Relaxed structures: Ba2CuPoO6

One point defect at a time was put into Ba2CuPoO6: Po vacancy; Cu-on-Po antisite. The perfect cell has 40 atoms. In each cell the atoms and the lattice relaxed.

Ba2CuPoO6 (Fm-3m), relaxed in r2SCAN (VASP):
{"group": "Fm-3m", "cell": {"a": 8.26}, "sites": [["Ba", "8c", 0.25, 0.25, 0.25], ["Cu", "4a", 0, 0, 0], ["O", "24e", 0, 0, 0.2466], ["Po", "4b", 0, 0, 0.5]]}

Ba2CuPoO6 (Fm-3m), relaxed in PBEsol (VASP):
{"group": "Fm-3m", "cell": {"a": 8.211}, "sites": [["Ba", "8c", 0.25, 0.25, 0.25], ["Cu", "4a", 0, 0, 0], ["O", "24e", 0, 0, 0.2441], ["Po", "4b", 0, 0, 0.5]]}

Ba2CuPoO6 (Fm-3m), relaxed in WC (SIESTA):
{"group": "Fm-3m", "cell": {"a": 8.287}, "sites": [["Ba", "8c", 0.25, 0.25, 0.25], ["Cu", "4a", 0, 0, 0], ["O", "24e", 0, 0, 0.24], ["Po", "4b", 0, 0, 0.5]]}

A neutral Po vacancy in Ba2CuPoO6 (Fm-3m), 40-atom cell, relaxed in r2SCAN (VASP):
{"group": "Pm-3m", "cell": {"a": 8.222}, "sites": [["Ba", "8g", 0.2373, 0.2373, 0.2373], ["Cu", "1b", 0.5, 0.5, 0.5], ["Cu", "3d", 0, 0, 0.5], ["O", "6e", 0, 0, 0.2796], ["O", "6f", 0.2535, 0.5, 0.5], ["O", "12h", 0, 0.2473, 0.5], ["Po", "3c", 0, 0.5, 0.5]]}

A neutral Po vacancy in Ba2CuPoO6 (Fm-3m), 40-atom cell, relaxed in PBEsol (VASP):
{"group": "Pm-3m", "cell": {"a": 8.171}, "sites": [["Ba", "8g", 0.2375, 0.2375, 0.2375], ["Cu", "1b", 0.5, 0.5, 0.5], ["Cu", "3d", 0, 0, 0.5], ["O", "6e", 0, 0, 0.2774], ["O", "6f", 0.2555, 0.5, 0.5], ["O", "12h", 0, 0.245, 0.5], ["Po", "3c", 0, 0.5, 0.5]]}

A neutral Po vacancy in Ba2CuPoO6 (Fm-3m), 40-atom cell, relaxed in WC (SIESTA):
{"group": "Pm-3m", "cell": {"a": 8.248}, "sites": [["Ba", "8g", 0.2392, 0.2392, 0.2392], ["Cu", "1b", 0.5, 0.5, 0.5], ["Cu", "3d", 0, 0, 0.5], ["O", "6e", 0, 0, 0.2773], ["O", "6f", 0.2602, 0.5, 0.5], ["O", "12h", 0, 0.2404, 0.5], ["Po", "3c", 0, 0.5, 0.5]]}

A neutral Cu-on-Po antisite in Ba2CuPoO6 (Fm-3m), 40-atom cell, relaxed in r2SCAN (VASP):
{"group": "Pm-3m", "cell": {"a": 8.161}, "sites": [["Ba", "8g", 0.2403, 0.2403, 0.2403], ["Cu", "1a", 0, 0, 0], ["Cu", "1b", 0.5, 0.5, 0.5], ["Cu", "3d", 0, 0, 0.5], ["O", "6e", 0, 0, 0.2467], ["O", "6f", 0.2541, 0.5, 0.5], ["O", "12h", 0, 0.2442, 0.5], ["Po", "3c", 0, 0.5, 0.5]]}

A neutral Cu-on-Po antisite in Ba2CuPoO6 (Fm-3m), 40-atom cell, relaxed in PBEsol (VASP):
{"group": "Pm-3m", "cell": {"a": 8.114}, "sites": [["Ba", "8g", 0.2401, 0.2401, 0.2401], ["Cu", "1a", 0, 0, 0], ["Cu", "1b", 0.5, 0.5, 0.5], ["Cu", "3d", 0, 0, 0.5], ["O", "6e", 0, 0, 0.2464], ["O", "6f", 0.256, 0.5, 0.5], ["O", "12h", 0, 0.2422, 0.5], ["Po", "3c", 0, 0.5, 0.5]]}

A neutral Cu-on-Po antisite in Ba2CuPoO6 (Fm-3m), 40-atom cell, relaxed in WC (SIESTA):
{"group": "Pm-3m", "cell": {"a": 8.193}, "sites": [["Ba", "8g", 0.2411, 0.2411, 0.2411], ["Cu", "1a", 0, 0, 0], ["Cu", "1b", 0.5, 0.5, 0.5], ["Cu", "3d", 0, 0, 0.5], ["O", "6e", 0, 0, 0.2441], ["O", "6f", 0.2602, 0.5, 0.5], ["O", "12h", 0, 0.2375, 0.5], ["Po", "3c", 0, 0.5, 0.5]]}
